Relaxed point defects in Ba3In4O9 (R32)

Each is one defect in a periodic cell, named by the atoms that it adds and removes. Nearby atoms may have rearranged, and its site needn't be the most stable one. Unless it was free, the lattice is the bulk crystal's, which may come from another functional.

Sn in place of one In atom (Ba12In15O36Sn, charge +1), loosely relaxed in r2SCAN:
64
Lattice="-5.9101 -3.4122 8.1587 0 6.8244 8.1587 -5.9101 3.4122 -8.1587" pbc="T T T"
In -5.906 3.415 -4.25
O -5.835 1.798 -2.593
O -7.343 4.146 -2.599
O -4.555 4.276 -2.601
Ba -8.895 1.698 -2.15
Ba -2.933 1.686 -2.15
Ba -5.903 6.857 -2.153
Sn -5.909 3.411 -1.247
O -6.028 5.073 -0.055
O -9.027 0.028 -0.01
O -1.421 2.411 -0.008
O -7.286 2.484 -0.049
O -4.41 2.689 -0.048
O -7.28 7.806 -0.007
In -5.892 6.822 1.249
In -8.866 1.72 1.25
In -2.96 1.698 1.252
Ba -5.908 3.422 2.181
O -7.502 0.76 2.647
O -4.47 1.052 2.681
O -8.672 3.349 2.682
O -2.814 3.356 2.653
O -4.57 5.848 2.671
O -7.395 6.111 2.655
O -1.644 0.744 2.774
O -10.345 1.048 2.773
O -5.737 8.442 2.776
In -5.906 -0.003 3.889
In -8.864 5.117 3.89
In -2.949 5.12 3.888
In -8.855 1.709 4.259
In -2.961 1.712 4.262
In -5.907 6.813 4.262
O -7.393 0.71 5.439
O -2.828 3.476 5.445
O -7.507 6.043 5.436
O -5.813 -1.655 5.486
O -4.525 0.887 5.462
O -8.774 3.47 5.468
O -10.345 5.857 5.481
O -4.417 5.866 5.459
O -1.569 6.021 5.479
Ba -5.909 3.417 6.037
In -5.92 0.003 6.907
In -8.852 5.127 6.906
In -2.952 5.107 6.906
O -6.099 1.708 8.146
O -4.339 4.103 8.147
O -4.352 -0.706 8.165
Ba -8.843 1.719 8.161
Ba -2.968 1.711 8.163
O -10.256 4.133 8.163
O -7.288 4.431 8.151
Ba -5.908 6.803 8.183
O -3.122 6.82 8.163
In -5.905 3.413 9.402
Ba -5.923 0.002 10.284
Ba -8.857 5.129 10.286
Ba -2.942 5.104 10.282
O -4.572 2.438 10.846
O -7.409 2.742 10.853
O -5.723 5.055 10.851
In -5.906 3.412 12.4
Ba -5.907 3.414 16.177

Sn in place of one In atom (Ba12In15O36Sn, charge -1), loosely relaxed in r2SCAN:
64
Lattice="-5.9101 -3.4122 8.1587 0 6.8244 8.1587 -5.9101 3.4122 -8.1587" pbc="T T T"
Sn -5.909 3.398 -4.441
O -5.82 1.495 -2.334
O -7.699 4.225 -2.335
O -4.368 4.513 -2.336
Ba -8.782 1.708 -2.121
Ba -3.078 1.705 -2.124
Ba -5.928 6.745 -2.109
In -5.938 3.413 -1.317
Ba -5.913 0.042 -0.02
O -7.311 2.435 0.038
O -1.393 2.376 -0.035
Ba -8.849 5.082 -0.003
Ba -3.016 5.071 -0.013
O -4.325 7.481 -0.005
O -7.268 7.868 -0.007
O -4.396 2.681 0.051
O -6.114 5.09 0.059
In -8.876 1.731 1.227
In -2.968 1.681 1.223
In -5.907 6.808 1.253
Ba -5.921 3.363 2.123
O -1.627 0.726 2.632
O -7.52 0.814 2.676
O -4.407 0.887 2.682
O -10.342 1.071 2.688
O -2.817 3.282 2.702
O -8.763 3.391 2.665
O -4.623 5.779 2.714
O -7.448 6.268 2.731
O -5.582 8.413 2.7
In -5.925 -0.013 3.88
In -8.87 5.121 3.893
In -2.968 5.102 3.89
In -8.867 1.696 4.298
In -2.975 1.697 4.293
In -5.918 6.814 4.301
O -5.56 -1.657 5.445
O -7.461 0.495 5.403
O -4.719 1.11 5.404
O -8.603 3.469 5.433
O -2.756 3.534 5.436
O -10.423 5.705 5.469
O -4.45 5.774 5.463
O -7.554 6.023 5.458
O -1.624 6.172 5.47
Ba -5.908 3.463 6.025
In -5.919 0.001 6.869
In -8.875 5.082 6.898
In -2.948 5.117 6.898
O -4.361 -0.688 8.132
O -6.14 1.697 8.132
O -9.073 6.82 8.141
O -3.153 6.81 8.13
O -4.34 4.096 8.155
O -7.292 4.436 8.152
In -5.93 3.393 9.377
Ba -5.937 0.034 10.247
Ba -8.8 5.119 10.258
Ba -3.039 5.109 10.262
O -4.567 2.521 10.849
O -7.396 2.633 10.838
O -5.903 5.032 10.837
In -5.912 3.408 12.4
Ba -5.91 3.421 16.077

Sn in place of one In atom (Ba12In15O36Sn, charge +1), relaxed in HSE06:
64
Lattice="-5.9101 -3.4122 8.1587 0 6.8244 8.1587 -5.9101 3.4122 -8.1587" pbc="T T T"
Ba -5.911 3.407 -8.123
Sn -5.909 3.414 -4.298
O -5.448 1.886 -2.874
O -7.464 3.777 -2.874
O -4.816 4.571 -2.869
Ba -8.943 1.662 -2.11
Ba -2.879 1.658 -2.111
Ba -5.911 6.915 -2.112
In -5.91 3.41 -1.288
O -9.008 -0.01 0.029
O -3.084 -0.008 0.017
O -7.307 2.416 -0.047
O -1.404 2.45 0.028
O -4.349 2.701 -0.043
O -6.078 5.115 -0.042
O -4.364 7.568 0.011
O -7.331 7.794 0.032
Ba -5.912 -0.025 0.078
Ba -8.884 5.136 0.068
In -8.857 1.703 1.248
In -5.914 6.819 1.249
In -2.954 1.714 1.251
Ba -5.909 3.41 2.086
O -10.188 0.585 2.735
O -4.211 0.685 2.724
O -7.332 1.104 2.709
O -1.31 1.131 2.732
O -9.121 3.306 2.723
O -3.201 3.331 2.715
O -7.194 5.81 2.716
O -4.393 6.251 2.722
O -6.226 8.54 2.727
In -5.919 0.007 3.905
In -8.852 5.121 3.905
In -2.957 5.106 3.905
In -8.877 1.719 4.273
In -2.961 1.689 4.274
In -5.892 6.83 4.273
O -4.66 1.046 5.442
O -8.575 3.507 5.445
O -4.489 5.679 5.442
O -5.691 -1.631 5.459
O -7.521 0.568 5.453
O -2.652 3.437 5.461
O -10.383 5.741 5.452
O -1.648 6.111 5.459
O -7.563 6.218 5.456
Ba -5.908 3.415 6.039
In -5.925 0.006 6.91
In -8.852 5.126 6.91
In -2.954 5.102 6.911
O -4.372 -0.732 8.175
Ba -8.841 1.713 8.215
O -6.065 1.709 8.157
O -4.366 4.141 8.158
O -7.31 4.396 8.161
In -5.911 3.411 9.415
Ba -5.899 0.034 10.285
Ba -8.843 5.095 10.286
Ba -2.986 5.106 10.288
O -7.232 2.422 10.872
O -4.383 2.764 10.863
O -6.112 5.055 10.867
In -5.909 3.411 12.421

Sn in place of one In atom (Ba12In15O36Sn, atomic moments summing to 0.7 μB), relaxed in HSE06:
64
Lattice="-5.9101 -3.4122 8.1587 0 6.8244 8.1587 -5.9101 3.4122 -8.1587" pbc="T T T"
Ba -5.915 3.408 -8.145
Sn -5.909 3.408 -4.309
O -5.427 1.882 -2.877
O -7.472 3.759 -2.879
O -4.824 4.586 -2.877
Ba -8.938 1.663 -2.109
Ba -2.876 1.652 -2.111
Ba -5.91 6.907 -2.112
In -5.91 3.407 -1.291
O -7.294 2.399 -0.045
O -1.394 2.433 0.03
O -10.27 2.69 0.016
O -4.339 2.717 -0.043
O -6.092 5.108 -0.039
O -4.354 7.549 0.012
O -7.319 7.806 0.033
Ba -5.91 -0.025 0.063
Ba -8.882 5.127 0.079
Ba -2.929 5.126 0.067
In -8.851 1.7 1.253
In -2.957 1.71 1.255
In -5.911 6.809 1.256
Ba -5.908 3.401 2.104
O -10.176 0.565 2.725
O -4.206 0.657 2.725
O -7.321 1.121 2.711
O -1.309 1.134 2.722
O -9.145 3.308 2.722
O -3.225 3.327 2.713
O -7.176 5.771 2.719
O -4.371 6.259 2.722
O -6.238 8.525 2.725
In -5.921 0.004 3.908
In -8.849 5.118 3.907
In -2.954 5.099 3.909
In -8.875 1.717 4.272
In -2.962 1.684 4.273
In -5.888 6.824 4.273
O -4.669 1.064 5.444
O -8.55 3.501 5.446
O -4.503 5.658 5.45
O -5.667 -1.637 5.467
O -7.529 0.549 5.457
O -2.633 3.434 5.462
O -10.393 5.72 5.459
O -1.655 6.128 5.466
O -7.571 6.233 5.46
Ba -5.908 3.407 6.049
In -5.922 0.006 6.912
In -8.848 5.117 6.911
In -2.955 5.097 6.914
O -6.077 1.705 8.164
O -4.355 4.12 8.162
O -7.296 4.408 8.164
O -9.023 6.809 8.187
O -3.104 6.813 8.176
In -5.908 3.407 9.426
Ba -5.898 0.024 10.294
Ba -8.839 5.091 10.292
Ba -2.98 5.108 10.293
O -7.207 2.378 10.878
O -4.358 2.795 10.867
O -6.149 5.049 10.876
In -5.907 3.407 12.426

Sn in place of one In atom (Ba12In15O36Sn, charge -1), relaxed in HSE06:
64
Lattice="-5.9101 -3.4122 8.1587 0 6.8244 8.1587 -5.9101 3.4122 -8.1587" pbc="T T T"
Sn -5.91 3.396 -4.435
O -5.801 1.487 -2.322
O -7.721 4.214 -2.332
O -4.367 4.531 -2.333
Ba -8.772 1.703 -2.11
Ba -3.086 1.704 -2.111
Ba -5.926 6.743 -2.092
In -5.941 3.419 -1.319
Ba -5.914 0.053 -0.039
O -7.305 2.421 0.045
Ba -8.844 5.073 -0.021
Ba -3.023 5.07 -0.039
O -4.315 7.466 0
O -7.26 7.884 0.002
O -4.387 2.699 0.059
O -6.129 5.093 0.071
In -8.886 1.729 1.24
In -2.957 1.683 1.235
In -5.904 6.815 1.27
Ba -5.92 3.36 2.111
O -1.62 0.717 2.638
O -7.525 0.821 2.687
O -4.399 0.89 2.692
O -10.343 1.075 2.711
O -2.807 3.276 2.722
O -8.761 3.392 2.671
O -4.626 5.777 2.721
O -7.439 6.276 2.742
O -5.581 8.413 2.713
In -5.928 -0.013 3.872
In -8.867 5.125 3.884
In -2.967 5.101 3.886
In -8.861 1.697 4.305
In -2.984 1.697 4.301
In -5.916 6.81 4.31
O -5.539 -1.653 5.432
O -7.468 0.467 5.392
O -4.743 1.127 5.394
O -8.568 3.474 5.423
O -2.726 3.538 5.43
O -10.43 5.673 5.452
O -4.454 5.743 5.452
O -7.574 6.04 5.452
O -1.643 6.197 5.466
Ba -5.907 3.471 6.042
In -5.922 -0.001 6.856
In -8.879 5.082 6.894
In -2.945 5.116 6.898
O -7.293 -1.045 8.116
O -4.357 -0.673 8.126
O -6.16 1.694 8.125
O -7.284 4.455 8.149
O -9.092 6.816 8.144
O -3.175 6.808 8.134
O -4.33 4.078 8.154
In -5.932 3.39 9.377
Ba -5.936 0.037 10.223
Ba -8.788 5.125 10.238
Ba -3.048 5.107 10.241
O -7.402 2.638 10.837
O -5.905 5.029 10.84
O -4.568 2.523 10.852
In -5.915 3.405 12.401
Ba -5.916 3.422 16.059
